Relaxed structures from a DFT study of a single Re adatom at an A step (with a square microfacet) of Re(0001)

They can include metastable forms and reference structures, such as a clean host or a free molecule. Learned potentials proposed many of the starting structures, and made any amorphous part.

A clean slab (Re108), relaxed in r2SCAN+rVV10 with the first 54 atoms held:
108
Lattice="8.2545 0 0 0 19.5761 0 0 0 24.9" pbc="T T F"
Re 0 9.705 2
Re 2.752 9.705 2
Re 5.503 9.705 2
Re 1.376 0.69 2.181
Re 4.127 0.69 2.181
Re 6.879 0.69 2.181
Re 1.376 12.025 2.542
Re 4.127 12.025 2.542
Re 6.879 12.025 2.542
Re 0 3.011 2.723
Re 2.752 3.011 2.723
Re 5.503 3.011 2.723
Re 0 14.346 3.084
Re 2.752 14.346 3.084
Re 5.503 14.346 3.084
Re 1.376 5.331 3.265
Re 4.127 5.331 3.265
Re 6.879 5.331 3.265
Re 1.376 16.666 3.626
Re 4.127 16.666 3.626
Re 6.879 16.666 3.626
Re 0 7.652 3.807
Re 2.752 7.652 3.807
Re 5.503 7.652 3.807
Re 0 18.987 4.168
Re 2.752 18.987 4.168
Re 5.503 18.987 4.168
Re 1.376 9.972 4.349
Re 4.127 9.972 4.349
Re 6.879 9.972 4.349
Re 1.376 1.731 4.71
Re 4.127 1.731 4.71
Re 6.879 1.731 4.71
Re 0 12.293 4.891
Re 2.752 12.293 4.891
Re 5.503 12.293 4.891
Re 0 4.051 5.252
Re 2.752 4.051 5.252
Re 5.503 4.051 5.252
Re 1.376 14.613 5.433
Re 4.127 14.613 5.433
Re 6.879 14.613 5.433
Re 1.376 6.372 5.794
Re 4.127 6.372 5.794
Re 6.879 6.372 5.794
Re 0 16.933 5.975
Re 2.752 16.933 5.975
Re 5.503 16.933 5.975
Re 0 8.692 6.336
Re 2.752 8.692 6.336
Re 5.503 8.692 6.336
Re 1.376 19.254 6.517
Re 4.127 19.254 6.517
Re 6.879 19.254 6.517
Re 1.376 11.005 6.926
Re 4.127 11.005 6.926
Re 6.879 11.005 6.926
Re 0 2.01 7.083
Re 2.752 2.01 7.083
Re 5.503 2.01 7.083
Re 0 13.325 7.476
Re 2.752 13.325 7.476
Re 5.503 13.325 7.476
Re 1.376 4.282 7.642
Re 4.127 4.282 7.642
Re 6.879 4.282 7.642
Re 1.376 15.642 8.022
Re 4.127 15.642 8.022
Re 6.879 15.642 8.022
Re 0 6.614 8.173
Re 2.752 6.614 8.173
Re 5.503 6.614 8.173
Re 0 17.959 8.549
Re 2.752 17.959 8.549
Re 5.503 17.959 8.549
Re 1.376 8.966 8.729
Re 4.127 8.966 8.729
Re 6.879 8.966 8.729
Re 1.376 0.692 9.045
Re 4.127 0.692 9.045
Re 6.879 0.692 9.045
Re 0 11.298 9.329
Re 2.752 11.298 9.329
Re 5.503 11.298 9.329
Re 0 3.064 9.666
Re 2.752 3.064 9.666
Re 5.503 3.064 9.666
Re 1.376 13.635 9.689
Re 4.127 13.635 9.689
Re 6.879 13.635 9.689
Re 1.376 5.371 10.043
Re 4.127 5.371 10.043
Re 6.879 5.371 10.043
Re 0 15.957 10.251
Re 2.752 15.957 10.251
Re 5.503 15.957 10.251
Re 0 7.656 10.584
Re 2.752 7.656 10.584
Re 5.503 7.656 10.584
Re 1.376 18.267 10.748
Re 4.127 18.267 10.748
Re 6.879 18.267 10.748
Re 1.376 9.914 11.049
Re 4.127 9.914 11.049
Re 6.879 9.914 11.049
Re 0 0.997 11.222
Re 2.752 0.997 11.222
Re 5.503 0.997 11.222

A clean slab (Re108), relaxed in PBEsol with the first 54 atoms held:
108
Lattice="8.2527 0 0 0 19.5718 0 0 0 24.8945" pbc="T T F"
Re 0 9.703 2
Re 2.751 9.703 2
Re 5.502 9.703 2
Re 1.376 0.69 2.18
Re 4.126 0.69 2.18
Re 6.877 0.69 2.18
Re 1.376 12.023 2.541
Re 4.126 12.023 2.541
Re 6.877 12.023 2.541
Re 0 3.01 2.722
Re 2.751 3.01 2.722
Re 5.502 3.01 2.722
Re 0 14.343 3.083
Re 2.751 14.343 3.083
Re 5.502 14.343 3.083
Re 1.376 5.33 3.264
Re 4.126 5.33 3.264
Re 6.877 5.33 3.264
Re 1.376 16.663 3.625
Re 4.126 16.663 3.625
Re 6.877 16.663 3.625
Re 0 7.65 3.806
Re 2.751 7.65 3.806
Re 5.502 7.65 3.806
Re 0 18.982 4.167
Re 2.751 18.982 4.167
Re 5.502 18.982 4.167
Re 1.376 9.97 4.348
Re 4.126 9.97 4.348
Re 6.877 9.97 4.348
Re 1.376 1.73 4.709
Re 4.126 1.73 4.709
Re 6.877 1.73 4.709
Re 0 12.29 4.89
Re 2.751 12.29 4.89
Re 5.502 12.29 4.89
Re 0 4.05 5.251
Re 2.751 4.05 5.251
Re 5.502 4.05 5.251
Re 1.376 14.61 5.431
Re 4.126 14.61 5.431
Re 6.877 14.61 5.431
Re 1.376 6.37 5.793
Re 4.126 6.37 5.793
Re 6.877 6.37 5.793
Re 0 16.93 5.973
Re 2.751 16.93 5.973
Re 5.502 16.93 5.973
Re 0 8.69 6.335
Re 2.751 8.69 6.335
Re 5.502 8.69 6.335
Re 1.376 19.25 6.515
Re 4.126 19.25 6.515
Re 6.877 19.25 6.515
Re 1.376 11.005 6.917
Re 4.126 11.005 6.917
Re 6.877 11.005 6.917
Re 0 2.011 7.078
Re 2.751 2.011 7.078
Re 5.502 2.011 7.078
Re 0 13.323 7.468
Re 2.751 13.323 7.468
Re 5.502 13.323 7.468
Re 1.376 4.286 7.635
Re 4.126 4.286 7.635
Re 6.877 4.286 7.635
Re 1.376 15.641 8.01
Re 4.126 15.641 8.01
Re 6.877 15.641 8.01
Re 0 6.617 8.162
Re 2.751 6.617 8.162
Re 5.502 6.617 8.162
Re 0 17.956 8.538
Re 2.751 17.956 8.538
Re 5.502 17.956 8.538
Re 1.376 8.966 8.712
Re 4.126 8.966 8.712
Re 6.877 8.966 8.712
Re 1.376 0.696 9.031
Re 4.126 0.696 9.031
Re 6.877 0.696 9.031
Re 0 11.299 9.315
Re 2.751 11.299 9.315
Re 5.502 11.299 9.315
Re 0 3.068 9.649
Re 2.751 3.068 9.649
Re 5.502 3.068 9.649
Re 1.376 13.637 9.68
Re 4.126 13.637 9.68
Re 6.877 13.637 9.68
Re 1.376 5.378 10.033
Re 4.126 5.378 10.033
Re 6.877 5.378 10.033
Re 0 15.96 10.242
Re 2.751 15.96 10.242
Re 5.502 15.96 10.242
Re 0 7.662 10.572
Re 2.751 7.662 10.572
Re 5.502 7.662 10.572
Re 1.376 18.263 10.739
Re 4.126 18.263 10.739
Re 6.877 18.263 10.739
Re 1.376 9.913 11.035
Re 4.126 9.913 11.035
Re 6.877 9.913 11.035
Re 0 0.988 11.203
Re 2.751 0.988 11.203
Re 5.502 0.988 11.203

A clean slab (Re108), relaxed in RPBE with the first 54 atoms held:
108
Lattice="8.3547 0 0 0 19.8137 0 0 0 25.2023" pbc="T T F"
Re 0 9.823 2.024
Re 2.785 9.823 2.024
Re 5.57 9.823 2.024
Re 1.392 0.699 2.207
Re 4.177 0.699 2.207
Re 6.962 0.699 2.207
Re 1.392 12.171 2.573
Re 4.177 12.171 2.573
Re 6.962 12.171 2.573
Re 0 3.047 2.756
Re 2.785 3.047 2.756
Re 5.57 3.047 2.756
Re 0 14.52 3.121
Re 2.785 14.52 3.121
Re 5.57 14.52 3.121
Re 1.392 5.396 3.304
Re 4.177 5.396 3.304
Re 6.962 5.396 3.304
Re 1.392 16.869 3.67
Re 4.177 16.869 3.67
Re 6.962 16.869 3.67
Re 0 7.745 3.853
Re 2.785 7.745 3.853
Re 5.57 7.745 3.853
Re 0 19.217 4.219
Re 2.785 19.217 4.219
Re 5.57 19.217 4.219
Re 1.392 10.093 4.402
Re 4.177 10.093 4.402
Re 6.962 10.093 4.402
Re 1.392 1.752 4.767
Re 4.177 1.752 4.767
Re 6.962 1.752 4.767
Re 0 12.442 4.95
Re 2.785 12.442 4.95
Re 5.57 12.442 4.95
Re 0 4.101 5.316
Re 2.785 4.101 5.316
Re 5.57 4.101 5.316
Re 1.392 14.79 5.499
Re 4.177 14.79 5.499
Re 6.962 14.79 5.499
Re 1.392 6.449 5.864
Re 4.177 6.449 5.864
Re 6.962 6.449 5.864
Re 0 17.139 6.047
Re 2.785 17.139 6.047
Re 5.57 17.139 6.047
Re 0 8.798 6.413
Re 2.785 8.798 6.413
Re 5.57 8.798 6.413
Re 1.392 19.487 6.596
Re 4.177 19.487 6.596
Re 6.962 19.487 6.596
Re 1.392 11.14 7.005
Re 4.177 11.14 7.005
Re 6.962 11.14 7.005
Re 0 2.036 7.167
Re 2.785 2.036 7.167
Re 5.57 2.036 7.167
Re 0 13.487 7.562
Re 2.785 13.487 7.562
Re 5.57 13.487 7.562
Re 1.392 4.337 7.73
Re 4.177 4.337 7.73
Re 6.962 4.337 7.73
Re 1.392 15.833 8.113
Re 4.177 15.833 8.113
Re 6.962 15.833 8.113
Re 0 6.697 8.266
Re 2.785 6.697 8.266
Re 5.57 6.697 8.266
Re 0 18.178 8.648
Re 2.785 18.178 8.648
Re 5.57 18.178 8.648
Re 1.392 9.076 8.828
Re 4.177 9.076 8.828
Re 6.962 9.076 8.828
Re 1.392 0.702 9.149
Re 4.177 0.702 9.149
Re 6.962 0.702 9.149
Re 0 11.435 9.439
Re 2.785 11.435 9.439
Re 5.57 11.435 9.439
Re 0 3.103 9.772
Re 2.785 3.103 9.772
Re 5.57 3.103 9.772
Re 1.392 13.804 9.796
Re 4.177 13.804 9.796
Re 6.962 13.804 9.796
Re 1.392 5.44 10.154
Re 4.177 5.44 10.154
Re 6.962 5.44 10.154
Re 0 16.155 10.367
Re 2.785 16.155 10.367
Re 5.57 16.155 10.367
Re 0 7.752 10.703
Re 2.785 7.752 10.703
Re 5.57 7.752 10.703
Re 1.392 18.488 10.871
Re 4.177 18.488 10.871
Re 6.962 18.488 10.871
Re 1.392 10.031 11.176
Re 4.177 10.031 11.176
Re 6.962 10.031 11.176
Re 0 1.003 11.347
Re 2.785 1.003 11.347
Re 5.57 1.003 11.347
